Relaxed structures from a DFT study of SiClCH3 adsorbed on Mo(110)

They can include metastable forms and reference structures, such as a clean host or a free molecule. Learned potentials proposed many of the starting structures, and made any amorphous part.

A slab (CClH3Mo64Si), relaxed in rev-vdW-DF2 with the first 32 atoms held:
70
Lattice="10.9074 0 0 -3.6358 10.2836 0 0 0 22.5" pbc="T T F"
Mo 0 0 6
Mo 2.727 0 6
Mo 5.454 0 6
Mo 8.181 0 6
Mo -0.909 2.571 6
Mo 1.818 2.571 6
Mo 4.545 2.571 6
Mo 7.272 2.571 6
Mo -1.818 5.142 6
Mo 0.909 5.142 6
Mo 3.636 5.142 6
Mo 6.363 5.142 6
Mo -2.727 7.713 6
Mo 0 7.713 6
Mo 2.727 7.713 6
Mo 5.454 7.713 6
Mo 0.909 1.285 8.226
Mo 3.636 1.285 8.226
Mo 6.363 1.285 8.226
Mo 9.089 1.285 8.226
Mo 0 3.856 8.226
Mo 2.727 3.856 8.226
Mo 5.454 3.856 8.226
Mo 8.181 3.856 8.226
Mo -0.909 6.427 8.226
Mo 1.818 6.427 8.226
Mo 4.545 6.427 8.226
Mo 7.272 6.427 8.226
Mo -1.818 8.998 8.226
Mo 0.909 8.998 8.226
Mo 3.636 8.998 8.226
Mo 6.363 8.998 8.226
Mo 2.73 0.002 10.448
Mo 4.565 2.596 10.415
Mo 8.16 7.687 10.42
Mo -0.001 0.002 10.47
Mo 5.464 -0.001 10.485
Mo 8.18 0.001 10.477
Mo -0.883 2.565 10.462
Mo 1.821 2.572 10.469
Mo 7.287 2.565 10.477
Mo -1.813 5.133 10.468
Mo 0.908 5.14 10.462
Mo 3.63 5.149 10.463
Mo 6.361 5.14 10.454
Mo -0.002 7.71 10.47
Mo 2.713 7.707 10.456
Mo 5.439 7.716 10.466
Mo 9.149 1.245 12.643
Mo 3.674 1.346 12.594
Mo 6.302 1.353 12.63
Mo 0.011 3.84 12.607
Mo 2.709 3.871 12.602
Mo 5.46 3.859 12.59
Mo 8.174 3.881 12.591
Mo -0.883 6.403 12.611
Mo 1.808 6.438 12.608
Mo 4.541 6.446 12.605
Mo 7.276 6.425 12.587
Mo -1.853 8.939 12.597
Mo 3.658 8.975 12.642
Mo 6.408 8.963 12.608
Mo 0.911 1.261 12.688
Mo 0.871 8.987 12.663
Si 2.738 0 14.431
Cl 7.59 0.4 14.534
C -0.877 10.248 16.319
H 2.286 0.873 16.718
H -1.422 9.368 16.688
H 0.161 10.203 16.68

A slab (CClH3Mo64Si), relaxed in rev-vdW-DF2 with the first 32 atoms held:
70
Lattice="10.9074 0 0 -3.6358 10.2836 0 0 0 22.5" pbc="T T F"
Mo 0 0 6
Mo 2.727 0 6
Mo 5.454 0 6
Mo 8.181 0 6
Mo -0.909 2.571 6
Mo 1.818 2.571 6
Mo 4.545 2.571 6
Mo 7.272 2.571 6
Mo -1.818 5.142 6
Mo 0.909 5.142 6
Mo 3.636 5.142 6
Mo 6.363 5.142 6
Mo -2.727 7.713 6
Mo 0 7.713 6
Mo 2.727 7.713 6
Mo 5.454 7.713 6
Mo 0.909 1.285 8.226
Mo 3.636 1.285 8.226
Mo 6.363 1.285 8.226
Mo 9.089 1.285 8.226
Mo 0 3.856 8.226
Mo 2.727 3.856 8.226
Mo 5.454 3.856 8.226
Mo 8.181 3.856 8.226
Mo -0.909 6.427 8.226
Mo 1.818 6.427 8.226
Mo 4.545 6.427 8.226
Mo 7.272 6.427 8.226
Mo -1.818 8.998 8.226
Mo 0.909 8.998 8.226
Mo 3.636 8.998 8.226
Mo 6.363 8.998 8.226
Mo 2.728 0 10.455
Mo 5.469 0 10.465
Mo 8.188 0.003 10.463
Mo 1.821 2.566 10.457
Mo 4.545 2.57 10.452
Mo 7.269 2.571 10.465
Mo 9.996 2.573 10.475
Mo 0.906 5.131 10.464
Mo 3.632 5.146 10.465
Mo 6.364 5.141 10.452
Mo 9.087 5.144 10.465
Mo 0.003 7.699 10.465
Mo 2.712 7.721 10.479
Mo 5.443 7.72 10.468
Mo 8.178 7.715 10.454
Mo -3.634 10.28 10.459
Mo 0.911 1.29 12.597
Mo 3.622 1.31 12.618
Mo 6.355 1.309 12.582
Mo 9.099 1.302 12.589
Mo 2.748 3.814 12.59
Mo -0.01 3.854 12.591
Mo 5.461 3.86 12.607
Mo 8.175 3.867 12.607
Mo -0.938 6.431 12.592
Mo 4.582 6.404 12.572
Mo 7.274 6.425 12.606
Mo -1.842 9.003 12.616
Mo 6.394 8.999 12.598
Mo 0.815 9.071 12.635
Mo 1.825 6.369 12.667
Mo 3.686 9.001 12.681
H 1.965 5.522 14.617
Si 1.846 8.151 14.617
Cl 3.834 9.01 15.259
C 1.917 6.402 15.358
H 1.007 6.202 15.942
H 2.814 6.271 15.98

A slab (CClH3Mo64Si), relaxed in rev-vdW-DF2 with the first 32 atoms held:
70
Lattice="10.9074 0 0 -3.6358 10.2836 0 0 0 22.5" pbc="T T F"
Mo 0 0 6
Mo 2.727 0 6
Mo 5.454 0 6
Mo 8.181 0 6
Mo -0.909 2.571 6
Mo 1.818 2.571 6
Mo 4.545 2.571 6
Mo 7.272 2.571 6
Mo -1.818 5.142 6
Mo 0.909 5.142 6
Mo 3.636 5.142 6
Mo 6.363 5.142 6
Mo -2.727 7.713 6
Mo 0 7.713 6
Mo 2.727 7.713 6
Mo 5.454 7.713 6
Mo 0.909 1.285 8.226
Mo 3.636 1.285 8.226
Mo 6.363 1.285 8.226
Mo 9.089 1.285 8.226
Mo 0 3.856 8.226
Mo 2.727 3.856 8.226
Mo 5.454 3.856 8.226
Mo 8.181 3.856 8.226
Mo -0.909 6.427 8.226
Mo 1.818 6.427 8.226
Mo 4.545 6.427 8.226
Mo 7.272 6.427 8.226
Mo -1.818 8.998 8.226
Mo 0.909 8.998 8.226
Mo 3.636 8.998 8.226
Mo 6.363 8.998 8.226
Mo 2.711 0.008 10.478
Mo 5.443 0.007 10.468
Mo 8.178 0.002 10.454
Mo -0.908 2.571 10.455
Mo 1.834 2.571 10.465
Mo 4.552 2.574 10.463
Mo 7.273 2.567 10.459
Mo -1.815 5.137 10.457
Mo 0.909 5.141 10.452
Mo 3.633 5.142 10.465
Mo 6.36 5.144 10.475
Mo -0.003 7.717 10.465
Mo 2.729 7.712 10.452
Mo 5.451 7.715 10.465
Mo 8.178 7.702 10.464
Mo 7.275 10.27 10.465
Mo 6.394 1.287 12.598
Mo 9.066 1.29 12.615
Mo 0.816 1.359 12.635
Mo -0.014 3.881 12.618
Mo 2.72 3.88 12.582
Mo 5.464 3.873 12.589
Mo 8.183 3.861 12.596
Mo -0.889 6.385 12.59
Mo 1.825 6.431 12.606
Mo 4.539 6.438 12.607
Mo 7.262 6.426 12.592
Mo 0.946 8.975 12.572
Mo 3.638 8.996 12.606
Mo 6.334 9.002 12.592
Mo 3.686 1.288 12.681
Mo -1.81 8.939 12.667
Si 1.845 0.439 14.618
H -1.679 8.096 14.623
Cl 3.829 1.302 15.258
C -1.723 8.976 15.363
H -2.633 8.782 15.948
H -0.826 8.846 15.985

A slab (CClH3Mo64Si), relaxed in rev-vdW-DF2 with the first 32 atoms held:
70
Lattice="10.9074 0 0 -3.6358 10.2836 0 0 0 22.5" pbc="T T F"
Mo 0 0 6
Mo 2.727 0 6
Mo 5.454 0 6
Mo 8.181 0 6
Mo -0.909 2.571 6
Mo 1.818 2.571 6
Mo 4.545 2.571 6
Mo 7.272 2.571 6
Mo -1.818 5.142 6
Mo 0.909 5.142 6
Mo 3.636 5.142 6
Mo 6.363 5.142 6
Mo -2.727 7.713 6
Mo 0 7.713 6
Mo 2.727 7.713 6
Mo 5.454 7.713 6
Mo 0.909 1.285 8.226
Mo 3.636 1.285 8.226
Mo 6.363 1.285 8.226
Mo 9.089 1.285 8.226
Mo 0 3.856 8.226
Mo 2.727 3.856 8.226
Mo 5.454 3.856 8.226
Mo 8.181 3.856 8.226
Mo -0.909 6.427 8.226
Mo 1.818 6.427 8.226
Mo 4.545 6.427 8.226
Mo 7.272 6.427 8.226
Mo -1.818 8.998 8.226
Mo 0.909 8.998 8.226
Mo 3.636 8.998 8.226
Mo 6.363 8.998 8.226
Mo 3.616 5.117 10.425
Mo 0.004 0.003 10.467
Mo 2.736 0 10.465
Mo 1.812 2.56 10.466
Mo 4.549 2.569 10.465
Mo 7.269 2.572 10.456
Mo 9.995 2.575 10.465
Mo 0.904 5.145 10.462
Mo 6.355 5.134 10.466
Mo 9.081 5.147 10.464
Mo 0 7.712 10.456
Mo 2.729 7.712 10.47
Mo 5.461 7.716 10.457
Mo 8.178 7.714 10.467
Mo 1.826 10.28 10.466
Mo 4.548 10.279 10.468
Mo 0.921 1.306 12.597
Mo 3.638 1.291 12.601
Mo 6.368 1.275 12.604
Mo 9.075 1.325 12.577
Mo 0.004 3.857 12.598
Mo 2.735 3.863 12.586
Mo 5.472 3.855 12.602
Mo 8.176 3.87 12.605
Mo -0.913 6.433 12.607
Mo 1.802 6.436 12.609
Mo 4.509 6.433 12.608
Mo 7.288 6.428 12.644
Mo -1.778 8.997 12.595
Mo 0.913 8.993 12.607
Mo 3.616 8.984 12.628
Mo 6.402 9.029 12.661
Si 5.654 7.36 14.592
H 6.316 9.954 14.628
C 5.997 9.107 15.31
H 5.084 9.482 15.797
H 6.812 9.01 16.042
Cl 5.839 6.213 16.356
